Relaxed surfaces of TaGa3 (I4/mmm)

Miller indices refer to the conventional cell with roughly a = 3.8 Å, c = 8.7 Å. A slab's termination, or an adsorbate's site, needn't be the most stable one. Unless it was free, the lattice is the bulk crystal's, which may come from another functional.

A (112) slab with H added as an adsorbate (Ga24HTa8), relaxed in RPBE with the first 16 atoms held:
33
Lattice="5.1859 5.4597 0 -5.1859 5.4597 0 0 0 21.8631" pbc="T T F"
Ga 0.004 2.73 5.817
Ga 0.004 8.19 5.817
Ga -2.637 4.164 6.121
Ga 2.549 4.164 6.121
Ga -2.637 6.756 6.121
Ga 2.549 6.756 6.121
Ta -0.092 5.46 6.391
Ta 5.093 5.46 6.391
Ta -1.444 2.73 8.417
Ta -1.444 8.19 8.417
Ga 1.11 1.388 8.499
Ga 1.11 4.071 8.499
Ga 1.11 6.848 8.499
Ga 1.11 9.531 8.499
Ga -1.591 5.46 8.574
Ga 3.595 5.46 8.574
Ga 2.463 2.72 10.778
Ga -0.225 4.089 10.818
Ga 2.44 8.178 10.785
Ga -0.24 1.341 10.871
Ta 2.3 5.458 10.92
Ga -0.245 6.764 10.863
Ga -0.25 9.567 10.851
Ta -2.865 5.442 11.018
Ta 0.968 2.772 12.964
Ta 0.98 8.217 13.042
Ga -1.565 4.056 13.145
Ga 3.462 4.05 13.226
Ga -1.626 6.919 13.222
Ga 3.462 6.917 13.273
Ga -4.478 5.486 13.48
Ga 0.92 5.495 13.61
H 1.211 8.697 14.773
